Relaxed surfaces of V3S (P42/nbc)

Miller indices refer to the conventional cell with roughly a = 9.3 Å, c = 4.6 Å. A slab's termination, or an adsorbate's site, needn't be the most stable one. Unless it was free, the lattice is the bulk crystal's, which may come from another functional.

A (201) slab (32 S and 96 V atoms), relaxed in r2SCAN with the first 48 atoms held:
128
Lattice="9.2767 0 0 0 13.0996 0 0 0 28.1216" pbc="T T F"
V 8.839 0.487 11.913
V 0.437 7.037 11.913
S 6.958 1.882 12.155
V 3.152 3.482 12.192
S 2.319 8.432 12.155
V 6.125 10.032 12.192
S 5.018 4.888 12.423
S 8.897 4.888 12.423
S 0.38 11.437 12.423
S 4.258 11.437 12.423
S 2.319 1.344 12.692
V 3.152 6.293 12.654
S 6.958 7.894 12.692
V 6.125 12.843 12.654
V 0.437 2.739 12.933
V 8.839 9.288 12.933
V 6.958 3.92 13.388
V 2.319 10.469 13.388
V 5.076 2.119 13.551
V 4.201 8.669 13.551
V 1.487 5.115 13.83
V 7.79 11.664 13.83
V 5.591 6.52 14.061
V 8.324 6.52 14.061
V 0.952 13.07 14.061
V 3.686 13.07 14.061
V 7.79 1.376 14.292
V 1.487 7.926 14.292
V 4.201 4.371 14.571
V 5.076 10.921 14.571
V 2.319 2.571 14.733
V 6.958 9.121 14.733
V 8.839 3.752 15.188
V 0.437 10.302 15.188
S 6.958 5.147 15.43
S 2.319 11.697 15.43
V 6.125 0.197 15.467
V 3.152 6.747 15.467
S 0.38 1.603 15.698
S 4.258 1.603 15.698
S 5.018 8.153 15.698
S 8.897 8.153 15.698
V 6.125 3.009 15.929
V 3.152 9.558 15.929
S 2.319 4.609 15.966
S 6.958 11.159 15.966
V 0.437 6.004 16.208
V 8.839 12.554 16.208
S 6.602 10.754 7.247
S 8.212 4.487 7.386
V 1.441 11.809 7.581
V 1.276 1.106 7.806
V 8.298 12.462 7.93
V 4.185 10.814 8.042
V 7.329 2.415 8.231
V 5.806 12.725 8.36
V 1.989 9.449 8.505
V 8.541 10.101 8.546
S 5.105 1.808 8.809
V 0.52 3.494 8.757
S 2.279 5.199 8.82
S 4.163 8.438 8.783
V 3.155 0.37 8.925
V 6.565 4.599 9.021
S 0.279 8.016 9.079
V 6.047 6.921 9.316
S 8.936 1.398 9.363
V 3.255 3.112 9.4
V 6.044 9.819 9.421
S 2.561 11.343 9.546
V 8.738 5.899 9.686
V 0.477 12.395 9.798
V 2.388 7.229 10.089
V 6.902 0.677 10.162
V 4.2 5.335 10.262
V 4.994 11.906 10.355
V 7.756 8.427 10.536
V 1.594 1.861 10.566
V 0.938 9.727 10.73
V 5.62 3.234 10.778
V 8.344 3.259 10.762
V 3.667 9.732 10.789
V 7.742 11.242 10.91
V 1.481 4.68 11.019
V 4.268 1.149 11.245
V 5.039 7.688 11.259
V 6.971 5.82 11.382
V 2.335 12.409 11.541
V 6.942 7.181 16.581
V 2.306 0.67 16.739
V 5.009 5.342 16.877
V 4.238 11.902 16.863
V 7.796 1.811 17.102
V 1.535 8.348 17.212
V 3.657 3.256 17.344
V 5.61 9.858 17.333
V 0.932 3.231 17.36
V 8.339 9.863 17.392
V 7.683 4.63 17.556
V 1.521 11.164 17.586
V 4.283 7.684 17.767
V 5.076 1.156 17.859
V 2.375 5.814 17.959
V 6.889 12.361 18.033
V 8.8 7.195 18.323
V 0.538 0.592 18.436
S 6.716 8.247 18.576
V 6.022 3.379 18.722
V 3.233 9.771 18.7
S 0.341 5.093 18.758
V 3.23 12.669 18.806
S 8.998 11.574 19.043
V 2.712 1.892 19.101
V 6.122 6.12 19.197
S 6.998 1.292 19.302
S 4.172 4.683 19.312
S 5.114 11.152 19.338
V 8.757 2.997 19.365
V 0.736 9.489 19.576
V 7.288 10.142 19.616
V 3.47 6.865 19.762
V 1.948 4.076 19.891
V 5.092 8.776 20.08
V 0.979 7.128 20.192
V 8.001 5.385 20.315
V 7.836 7.781 20.54
S 1.064 2.004 20.736
S 2.675 8.836 20.875

A (210) slab (24 S and 72 V atoms), relaxed in r2SCAN with the first 48 atoms held:
96
Lattice="4.6244 0 0 0 20.7434 0 0 0 29.3208" pbc="T T F"
V 2.312 14.706 11.669
V 3.468 10.176 11.83
V 1.156 1.995 11.908
S 2.312 8.127 11.941
S 2.312 18.839 12.62
V 1.156 4.228 12.653
V 3.468 16.79 12.731
V 2.312 12.261 12.892
V 3.468 5.636 13.122
S 0 11.749 13.148
V 0 19.095 13.132
V 1.156 9.707 13.238
V 3.468 2.739 13.397
S 0 0.697 13.487
V 1.156 6.81 13.513
V 0 14.095 13.503
V 2.312 0.185 13.743
V 1.156 16.399 13.904
V 3.468 8.218 13.983
S 2.312 14.35 14.015
S 2.312 4.319 14.695
V 3.468 10.451 14.727
V 1.156 2.27 14.805
V 2.312 18.484 14.966
V 0 4.575 15.206
V 1.156 11.859 15.196
S 0 17.972 15.222
V 3.468 15.93 15.312
V 1.156 8.962 15.471
S 0 6.92 15.562
V 3.468 13.033 15.587
V 0 20.318 15.577
V 2.312 6.408 15.818
V 3.468 1.879 15.979
V 1.156 14.441 16.057
S 2.312 20.574 16.089
S 2.312 10.542 16.769
V 1.156 16.674 16.801
V 3.468 8.493 16.88
V 2.312 3.963 17.04
S 0 3.451 17.296
V 0 10.798 17.281
V 3.468 18.082 17.271
V 1.156 1.409 17.387
V 3.468 15.185 17.546
S 0 13.143 17.636
V 0 5.797 17.652
V 1.156 19.256 17.662
V 0.076 16.086 7.544
S 2.385 16.048 7.663
V 3.529 18.169 7.904
S 0.109 20.005 8.569
V 1.207 17.909 9.037
V 2.385 20.477 8.985
V 3.493 14.318 9.222
V 1.14 15.104 9.457
V 0.045 1.385 9.58
S 2.388 1.965 9.618
V 3.469 16.553 9.862
V 1.15 3.819 10.094
S 2.312 12.46 10.424
V 3.557 18.813 10.539
S 4.508 5.608 10.738
V 2.235 5.994 11.028
V 1.145 10.317 11.011
V 1.202 20.081 10.973
V 3.468 3.486 11.109
V 0.007 12.846 11.087
V 1.178 17.227 11.321
S 4.6 15.189 11.437
V 3.474 0.651 11.465
V 4.613 7.778 11.565
V 2.308 12.681 17.711
V 1.186 8.223 18.111
S 2.318 6.148 18.154
V 3.516 20.645 18.162
V 1.184 14.766 18.683
V 3.378 2.191 18.927
V 2.358 10.095 19.048
S 2.375 16.635 19.084
V 0.025 17.161 19.118
V 1.108 3.504 19.371
V 3.528 7.723 19.503
S 0.038 9.904 19.505
V 1.136 0.648 19.654
V 3.472 4.856 19.715
V 2.356 18.873 19.694
S 0.081 19.288 20.014
V 1.126 6.227 20.226
V 3.46 0.313 20.717
V 1.228 8.369 20.813
V 4.532 2.653 21.212
S 2.166 2.083 21.265
V 3.458 6.864 21.53
V 2.3 4.343 21.652
S 4.601 4.886 21.935

A (210) slab (40 S and 120 V atoms), relaxed in r2SCAN with the first 48 atoms held:
160
Lattice="4.6244 0 0 0 20.7434 0 0 0 37.6182" pbc="T T F"
V 2.312 6.408 15.818
V 3.468 1.879 15.979
V 1.156 14.441 16.057
S 2.312 20.574 16.089
S 2.312 10.542 16.769
V 1.156 16.674 16.801
V 3.468 8.493 16.88
V 2.312 3.963 17.04
S 0 3.451 17.296
V 0 10.798 17.281
V 3.468 18.082 17.271
V 1.156 1.409 17.387
V 3.468 15.185 17.546
S 0 13.143 17.636
V 0 5.797 17.652
V 1.156 19.256 17.662
V 2.312 12.632 17.892
V 1.156 8.102 18.053
V 3.468 20.664 18.131
S 2.312 6.053 18.164
S 2.312 16.765 18.843
V 3.468 2.154 18.876
V 1.156 14.716 18.954
V 2.312 10.186 19.115
V 1.156 3.562 19.345
S 0 9.674 19.371
V 0 17.021 19.355
V 3.468 7.632 19.461
V 1.156 0.665 19.62
V 3.468 4.735 19.736
V 0 12.02 19.726
S 0 19.366 19.71
V 2.312 18.855 19.966
V 3.468 14.325 20.127
V 1.156 6.144 20.206
S 2.312 12.276 20.238
S 2.312 2.244 20.918
V 1.156 8.377 20.95
V 3.468 0.196 21.028
V 2.312 16.409 21.189
V 0 2.5 21.429
V 3.468 9.785 21.419
S 0 15.897 21.445
V 1.156 13.855 21.535
V 3.468 6.888 21.694
S 0 4.846 21.785
V 1.156 10.958 21.81
V 0 18.243 21.8
V 0.083 16.058 7.562
S 2.388 16.018 7.682
V 3.544 18.139 7.908
S 0.123 19.994 8.541
V 1.213 17.888 9.038
V 2.398 20.469 8.969
V 3.517 14.337 9.224
V 1.166 15.054 9.504
V 0.054 1.378 9.566
S 2.398 1.971 9.594
V 3.478 16.547 9.881
V 1.152 3.825 10.094
S 2.271 12.588 10.381
V 3.574 18.822 10.514
S 4.517 5.627 10.751
V 1.213 20.081 10.945
V 3.468 3.496 11.096
V 2.245 6.08 11.074
V 1.137 10.505 11.095
V 4.601 12.87 11.119
V 1.2 17.224 11.329
V 3.491 0.658 11.456
S 4.592 15.204 11.471
V 4.593 7.823 11.563
S 2.235 8.37 11.551
V 2.289 14.652 11.755
V 1.206 1.983 11.857
V 3.489 10.248 11.895
V 1.09 4.292 12.605
S 2.341 18.863 12.575
V 3.509 16.838 12.737
V 2.351 12.296 12.891
V 3.44 5.612 13.061
V 0.011 19.13 13.13
S 0.053 11.751 13.159
V 1.166 9.667 13.308
V 3.461 2.759 13.393
S 4.622 0.738 13.492
V 1.141 6.906 13.496
V 0.004 14.067 13.502
V 2.301 0.18 13.744
V 3.402 8.23 13.899
V 1.179 16.395 13.892
S 2.318 14.34 14.056
S 2.302 4.337 14.659
V 3.473 10.445 14.709
V 1.155 2.293 14.796
V 2.319 18.484 14.957
V 0.001 4.594 15.21
V 1.167 11.857 15.201
S 0.008 17.97 15.208
V 3.481 15.929 15.319
S 4.6 6.935 15.527
V 1.144 8.952 15.52
V 3.471 13.009 15.592
V 0 20.316 15.577
V 2.311 4.342 22.049
V 1.162 20.547 22.23
V 3.465 12.378 22.259
S 2.305 18.48 22.36
S 2.318 8.447 23.008
V 3.469 14.598 23.033
V 1.155 6.411 23.121
V 2.301 1.927 23.278
S 0.004 1.375 23.55
V 0.003 8.732 23.513
V 1.158 15.98 23.461
V 3.469 20.073 23.614
V 1.139 13.133 23.747
S 4.62 11.072 23.801
V 4.601 3.743 23.88
V 3.445 17.166 23.969
V 2.316 10.565 24.063
V 3.45 6.111 24.331
S 2.297 4.063 24.418
V 1.094 18.542 24.4
V 3.463 12.62 25.115
S 2.297 14.675 25.084
V 1.217 0.102 25.171
V 2.298 8.215 25.372
V 3.485 1.439 25.579
V 4.607 14.967 25.591
V 1.124 5.646 25.714
S 4.592 7.689 25.702
V 0.056 10.04 25.896
V 3.46 19.338 25.901
V 1.162 2.781 26.001
V 2.216 16.806 26.046
S 4.502 17.237 26.217
S 2.378 10.434 26.401
V 1.229 12.499 26.365
V 3.507 4.098 26.475
V 1.17 18.953 26.968
V 3.353 6.403 27.282
V 0.049 0.621 27.426
V 2.477 14.291 27.387
S 2.399 0.056 27.461
V 1.107 7.725 27.739
V 3.601 11.965 27.766
S 0.131 14.152 27.863
V 2.354 2.32 27.98
V 1.13 4.866 27.981
V 3.512 9.079 27.951
S 0.078 2.757 28.307
V 1.193 10.467 28.467
V 3.45 4.506 29.044
V 1.295 12.564 29.112
S 2.166 6.27 29.627
V 4.527 6.831 29.552
V 3.533 11.073 29.787
V 2.365 8.544 29.906
S 0.048 9.091 30.131

A (101) slab (24 S and 72 V atoms), relaxed in r2SCAN:
96
Lattice="9.2767 0 0 0 10.3655 0 0 0 27.7187" pbc="T T F"
S 2.473 1.321 7.42
V 3.284 9.435 7.608
S 6.671 7.231 7.747
V 1.404 7.996 8.331
V 1.966 5.447 8.474
V 4.175 7.124 8.454
S 0.218 3.885 8.584
S 4.197 4.503 8.564
V 8.783 1.572 8.736
V 8.561 6.139 8.745
V 5.521 9.078 8.805
V 4.218 0.948 8.926
V 8.124 8.723 9.041
V 2.427 2.896 9.237
V 1.453 0.118 9.27
V 6.09 5.664 9.511
V 7.725 3.948 10.13
S 2.518 6.944 10.08
V 6.928 1.19 10.216
V 3.111 9.121 10.178
V 5.095 3.036 10.367
V 0.939 5.088 10.629
V 0.454 8.044 10.614
S 8.868 10.333 10.653
V 0.452 2.193 10.829
V 3.696 5.116 10.81
S 5.057 10.212 10.803
V 5.084 7.465 11
V 3.188 1.258 11.336
V 7.783 6.505 11.345
V 7.01 9.057 11.401
S 2.324 3.412 11.605
S 6.836 2.797 11.954
V 1.455 10.152 12.123
V 6.109 4.998 12.166
V 2.316 7.369 12.304
V 8.781 4.005 12.616
V 4.171 9.163 12.673
V 5.59 1.008 12.804
V 8.318 1.06 12.777
S 0.355 6.16 12.816
S 4.284 6.223 12.857
V 4.263 3.201 12.963
V 8.911 8.381 13.056
V 1.472 2.27 13.446
V 2.315 4.959 13.455
V 6.159 7.465 13.541
S 7.047 9.637 13.716
S 2.23 8.981 14.003
V 3.118 0.787 14.178
V 6.962 3.294 14.263
V 7.805 5.982 14.273
V 0.366 10.237 14.663
V 5.014 5.052 14.756
S 4.992 2.03 14.861
S 8.922 2.092 14.903
V 0.958 7.193 14.942
V 3.687 7.244 14.915
V 5.106 9.455 15.046
V 0.496 4.248 15.103
V 6.961 0.884 15.415
V 3.168 3.255 15.552
V 7.821 8.466 15.596
S 2.441 5.455 15.764
S 6.952 4.84 16.114
V 2.267 9.561 16.318
V 1.494 1.748 16.374
V 6.089 6.994 16.383
V 4.192 0.788 16.719
V 5.58 3.137 16.909
V 8.825 6.059 16.89
S 4.22 8.406 16.916
V 8.823 0.209 17.105
V 8.338 3.164 17.09
S 0.409 8.285 17.066
V 4.182 5.216 17.352
V 2.348 7.062 17.503
V 6.166 9.497 17.54
S 6.759 1.309 17.639
V 1.552 4.304 17.589
V 3.186 2.589 18.208
V 7.824 8.135 18.449
V 6.849 5.356 18.482
V 1.153 9.895 18.678
V 5.058 7.304 18.793
V 3.755 9.54 18.913
V 0.716 2.114 18.974
V 0.494 6.681 18.982
S 9.059 4.367 19.134
V 7.311 2.805 19.245
S 5.08 3.749 19.155
V 5.102 1.129 19.265
V 7.873 0.257 19.388
S 2.606 1.021 19.972
V 5.993 9.183 20.111
S 6.804 6.931 20.299
